Relaxed surfaces of ErNiAl4Ge2 (R-3m)

Miller indices refer to the conventional cell with roughly a = 4.0 Å, c = 30.4 Å. A slab's termination, or an adsorbate's site, needn't be the most stable one. Unless it was free, the lattice is the bulk crystal's, which may come from another functional.

A (10-14) slab (12 Al, 3 Er, 6 Ge and 3 Ni atoms), relaxed in RPBE:
24
Lattice="4.1185 0 0 0 11.4165 0 0 0 23.7768" pbc="T T F"
Al 0 2.189 7.893
Ge 2.059 3.689 8.078
Al 2.059 10.259 8.095
Er 0 5.671 8.745
Ni 0 11.394 8.738
Ge 2.059 7.761 8.794
Al 2.059 1.158 9.462
Al 0 9.101 9.662
Al 2.059 3.682 10.775
Al 0 0.318 11.14
Ge 0 5.112 11.511
Ni 2.059 1.486 11.888
Er 2.059 7.194 11.888
Ge 0 9.276 12.266
Al 0 2.654 12.636
Al 2.059 10.706 13.002
Al 0 5.287 14.115
Al 2.059 1.813 14.314
Ni 0 2.994 15.039
Ge 2.059 6.627 14.983
Er 0 8.717 15.031
Al 2.059 4.129 15.682
Ge 2.059 10.699 15.699
Al 0 0.783 15.884

A (10-14) slab with Cl added as an adsorbate (24 Al, 1 Cl, 6 Er, 12 Ge and 6 Ni atoms), relaxed in RPBE with the first 26 atoms held:
49
Lattice="8.2369 0 0 0 11.4165 0 0 0 23.7768" pbc="T T F"
Al 0 2.189 6.643
Al 4.118 2.189 6.643
Ge 2.059 3.689 6.828
Ge 6.178 3.689 6.828
Al 2.059 10.259 6.845
Al 6.178 10.259 6.845
Er 0 5.671 7.495
Er 4.118 5.671 7.495
Ge 2.059 7.761 7.544
Ge 6.178 7.761 7.544
Ni 0 11.394 7.488
Ni 4.118 11.394 7.488
Al 2.059 1.158 8.212
Al 6.178 1.158 8.212
Al 0 9.101 8.412
Al 4.118 9.101 8.412
Al 2.059 3.682 9.525
Al 6.178 3.682 9.525
Al 0 0.318 9.89
Al 4.118 0.318 9.89
Ge 0 5.112 10.261
Ge 4.118 5.112 10.261
Ni 2.059 1.486 10.638
Ni 6.178 1.486 10.638
Er 2.059 7.194 10.638
Er 6.178 7.194 10.638
Ge 0 9.265 11
Ge 4.118 9.264 11
Al 0 2.667 11.348
Al 4.118 2.646 11.386
Al 2.064 10.687 11.723
Al 6.173 10.687 11.723
Al 4.118 5.294 12.844
Al 0 5.335 12.857
Al 2.002 1.762 13.104
Al 6.235 1.762 13.104
Ni 0 3.021 13.733
Ge 2.076 6.643 13.739
Ge 6.161 6.643 13.739
Ni 4.118 2.963 13.767
Er 0 8.707 13.765
Er 4.118 8.759 13.776
Al 2.068 4.142 14.345
Al 6.169 4.142 14.345
Ge 2.018 10.699 14.385
Ge 6.219 10.699 14.385
Al 4.118 0.688 14.527
Al 0 0.871 14.943
Cl 0 1.119 17.1

A (10-14) slab with OH added as an adsorbate (24 Al, 6 Er, 12 Ge, 1 H, 6 Ni and 1 O atoms), relaxed in RPBE with the first 26 atoms held:
50
Lattice="8.2369 0 0 0 11.4165 0 0 0 23.7768" pbc="T T F"
Al 0 2.189 6.643
Al 4.118 2.189 6.643
Ge 2.059 3.689 6.828
Ge 6.178 3.689 6.828
Al 2.059 10.259 6.845
Al 6.178 10.259 6.845
Er 0 5.671 7.495
Er 4.118 5.671 7.495
Ge 2.059 7.761 7.544
Ge 6.178 7.761 7.544
Ni 0 11.394 7.488
Ni 4.118 11.394 7.488
Al 2.059 1.158 8.212
Al 6.178 1.158 8.212
Al 0 9.101 8.412
Al 4.118 9.101 8.412
Al 2.059 3.682 9.525
Al 6.178 3.682 9.525
Al 0 0.318 9.89
Al 4.118 0.318 9.89
Ge 0 5.112 10.261
Ge 4.118 5.112 10.261
Ni 2.059 1.486 10.638
Ni 6.178 1.486 10.638
Er 2.059 7.194 10.638
Er 6.178 7.194 10.638
Ge 0 9.264 10.995
Ge 4.118 9.262 10.995
Al 4.119 2.642 11.391
Al 0 2.668 11.355
Al 2.064 10.684 11.721
Al 6.173 10.683 11.721
Al 4.118 5.29 12.847
Al 0 5.333 12.854
Al 1.992 1.753 13.109
Al 6.246 1.752 13.11
Ni 0 3.026 13.743
Ge 2.075 6.643 13.729
Ge 6.162 6.643 13.728
Ni 4.119 2.959 13.77
Er 0 8.708 13.761
Er 4.118 8.764 13.774
Al 2.064 4.14 14.348
Al 6.174 4.14 14.347
Ge 2.009 10.707 14.381
Ge 6.228 10.707 14.381
Al 4.118 0.677 14.509
Al 0.002 0.899 15.004
O 0.009 0.98 16.754
H 8.22 1.855 17.164

A (10-14) slab with OH added as an adsorbate (24 Al, 6 Er, 12 Ge, 1 H, 6 Ni and 1 O atoms), relaxed in RPBE with the first 26 atoms held:
50
Lattice="8.2369 0 0 0 11.4165 0 0 0 23.7768" pbc="T T F"
Al 0 2.189 6.643
Al 4.118 2.189 6.643
Ge 2.059 3.689 6.828
Ge 6.178 3.689 6.828
Al 2.059 10.259 6.845
Al 6.178 10.259 6.845
Er 0 5.671 7.495
Er 4.118 5.671 7.495
Ge 2.059 7.761 7.544
Ge 6.178 7.761 7.544
Ni 0 11.394 7.488
Ni 4.118 11.394 7.488
Al 2.059 1.158 8.212
Al 6.178 1.158 8.212
Al 0 9.101 8.412
Al 4.118 9.101 8.412
Al 2.059 3.682 9.525
Al 6.178 3.682 9.525
Al 0 0.318 9.89
Al 4.118 0.318 9.89
Ge 0 5.112 10.261
Ge 4.118 5.112 10.261
Ni 2.059 1.486 10.638
Ni 6.178 1.486 10.638
Er 2.059 7.194 10.638
Er 6.178 7.194 10.638
Ge 4.125 9.274 11.006
Ge 8.231 9.275 11.006
Al 0.005 2.661 11.349
Al 4.114 2.662 11.349
Al 2.06 10.685 11.735
Al 6.178 10.717 11.777
Al 4.158 5.274 12.872
Al 8.199 5.272 12.872
Al 2.063 1.796 13.061
Al 6.178 1.937 13.068
Ni 0.018 2.971 13.747
Ni 4.105 2.974 13.748
Ge 2.059 6.619 13.703
Ge 6.179 6.616 13.694
Er 4.131 8.687 13.768
Er 8.226 8.69 13.769
Al 2.064 4.142 14.357
Ge 2.063 10.663 14.426
Al 4.138 0.728 14.545
Al 8.221 0.718 14.53
Ge 6.177 10.644 14.472
Al 6.17 4.126 14.717
O 6.191 4.156 16.464
H 6.27 5.001 16.928

A (10-14) slab (24 Al, 6 Er, 12 Ge and 6 Ni atoms), relaxed in RPBE with the first 26 atoms held:
48
Lattice="8.2369 0 0 0 11.4165 0 0 0 23.7768" pbc="T T F"
Al 0 2.189 6.643
Al 4.118 2.189 6.643
Ge 2.059 3.689 6.828
Ge 6.178 3.689 6.828
Al 2.059 10.259 6.845
Al 6.178 10.259 6.845
Er 0 5.671 7.495
Er 4.118 5.671 7.495
Ge 2.059 7.761 7.544
Ge 6.178 7.761 7.544
Ni 0 11.394 7.488
Ni 4.118 11.394 7.488
Al 2.059 1.158 8.212
Al 6.178 1.158 8.212
Al 0 9.101 8.412
Al 4.118 9.101 8.412
Al 2.059 3.682 9.525
Al 6.178 3.682 9.525
Al 0 0.318 9.89
Al 4.118 0.318 9.89
Ge 0 5.112 10.261
Ge 4.118 5.112 10.261
Ni 2.059 1.486 10.638
Ni 6.178 1.486 10.638
Er 2.059 7.194 10.638
Er 6.178 7.194 10.638
Ge 0 9.277 11.015
Ge 4.118 9.277 11.015
Al 0 2.654 11.393
Al 4.118 2.653 11.39
Al 2.059 10.707 11.756
Al 6.178 10.707 11.756
Al 0 5.281 12.869
Al 4.118 5.283 12.866
Al 2.06 1.813 13.066
Al 6.177 1.813 13.066
Ge 2.059 6.624 13.724
Ge 6.178 6.624 13.725
Ni 0 2.99 13.797
Ni 4.118 2.991 13.794
Er 0 8.713 13.782
Er 4.118 8.711 13.782
Al 2.06 4.128 14.44
Al 6.177 4.128 14.44
Ge 2.06 10.697 14.45
Ge 6.177 10.697 14.45
Al 0 0.774 14.633
Al 4.118 0.778 14.642
